Relaxed crystal structures

Cu3PSe4 (Pmn21), relaxed in HSE06:
{"group": "Pmn2_1", "cell": {"a": 7.733, "b": 6.71, "c": 6.412}, "sites": [["P", "2a", 0, 0.8248, 0], ["Cu", "2a", 0, 0.1485, 0.4982], ["Cu", "4b", 0.2453, 0.3217, 0.0103], ["Se", "2a", 0, 0.8174, 0.35], ["Se", "2a", 0, 0.1367, 0.8783], ["Se", "4b", 0.2621, 0.3343, 0.3858]]}

B4AsP3 (Pmn21), relaxed in HSE06:
{"group": "Pmn2_1", "cell": {"a": 6.453, "b": 5.584, "c": 5.345}, "sites": [["As", "2a", 0, 0.8342, 0], ["P", "2a", 0, 0.1709, 0.4987], ["P", "4b", 0.2506, 0.3348, -0.0008], ["B", "2a", 0, 0.8368, 0.3873], ["B", "2a", 0, 0.18, 0.8685], ["B", "4b", 0.2415, 0.3385, 0.3691]]}

B4As3P (Pmn21), relaxed in HSE06:
{"group": "Pmn2_1", "cell": {"a": 6.629, "b": 5.736, "c": 5.485}, "sites": [["P", "2a", 0, 0.8321, 0], ["As", "2a", 0, 0.1626, 0.501], ["As", "4b", 0.2494, 0.3316, 0.0005], ["B", "2a", 0, 0.8299, 0.3609], ["B", "2a", 0, 0.1531, 0.8799], ["B", "4b", 0.2587, 0.3284, 0.3792]]}

GeSi7 (Pmn21), relaxed in HSE06:
{"group": "Pmn2_1", "cell": {"a": 7.707, "b": 6.665, "c": 6.359}, "sites": [["Ge", "2a", 0, 0.8336, 0], ["Si", "2a", 0, 0.1683, 0.4995], ["Si", "4b", 0.2503, 0.3338, -0.0005], ["Si", "2a", 0, 0.8346, 0.3796], ["Si", "2a", 0, 0.1721, 0.8718], ["Si", "4b", 0.2466, 0.3353, 0.3719]]}

TaOI2 (Pmmn), relaxed in HSE06:
{"group": "Pmmn", "origin": 2, "cell": {"a": 3.864, "b": 16.591, "c": 7.478}, "sites": [["Ta", "2a", 0.25, 0.25, 0.0448], ["Ta", "2a", 0.25, 0.25, 0.6344], ["O", "2b", 0.25, 0.75, 0.3723], ["O", "2b", 0.25, 0.75, 0.9484], ["I", "4e", 0.25, 0.1112, 0.8396], ["I", "4e", 0.25, 0.1375, 0.3396]]}

TaNbO2I4 (Pmn21), relaxed in HSE06:
{"group": "Pmn2_1", "cell": {"a": 16.487, "b": 7.508, "c": 3.879}, "sites": [["Nb", "2a", 0, 0.3641, 0.035], ["Ta", "2a", 0, 0.9517, 0.0116], ["O", "2a", 0, 0.3684, 0.5028], ["O", "2a", 0, 0.9461, 0.5053], ["I", "4b", 0.139, 0.1553, 0.003], ["I", "4b", 0.113, 0.6582, 0.0003]]}

Cu3PSe2S2 (Pmn21), relaxed in HSE06:
{"group": "Pmn2_1", "cell": {"a": 7.44, "b": 6.554, "c": 6.279}, "sites": [["P", "2a", 0, 0.8176, 0], ["Cu", "2a", 0, 0.1648, 0.4912], ["Cu", "4b", 0.246, 0.338, 0.0297], ["Se", "2a", 0, 0.8196, 0.3547], ["Se", "2a", 0, 0.1365, 0.8805], ["S", "4b", 0.2703, 0.3351, 0.3933]]}

Cu3AsS4 (Pmn21), relaxed in HSE06:
{"group": "Pmn2_1", "cell": {"a": 7.426, "b": 6.456, "c": 6.162}, "sites": [["As", "2a", 0, 0.8278, 0], ["Cu", "2a", 0, 0.1534, 0.5015], ["Cu", "4b", 0.2482, 0.3266, 0.0079], ["S", "2a", 0, 0.8227, 0.3582], ["S", "2a", 0, 0.1477, 0.8768], ["S", "4b", 0.2568, 0.3345, 0.3811]]}

B4SbAs3 (Pmn21), relaxed in HSE06:
{"group": "Pmn2_1", "cell": {"a": 6.88, "b": 5.952, "c": 5.686}, "sites": [["Sb", "2a", 0, 0.8346, 0], ["As", "2a", 0, 0.1743, 0.499], ["As", "4b", 0.2511, 0.3357, -0.0004], ["B", "2a", 0, 0.8396, 0.3953], ["B", "2a", 0, 0.188, 0.8661], ["B", "4b", 0.2367, 0.3418, 0.367]]}

B4As3P (I-42m), relaxed in HSE06:
{"group": "I-42m", "cell": {"a": 4.708, "c": 9.412}, "sites": [["P", "2a", 0, 0, 0], ["As", "2b", 0, 0, 0.5], ["As", "4d", 0, 0.5, 0.25], ["B", "8i", 0.2407, 0.2407, 0.1219]]}

B4As3P (P-43m), relaxed in HSE06:
{"group": "P-43m", "cell": {"a": 4.709}, "sites": [["P", "1a", 0, 0, 0], ["As", "3c", 0, 0.5, 0.5], ["B", "4e", 0.2437, 0.2437, 0.2437]]}
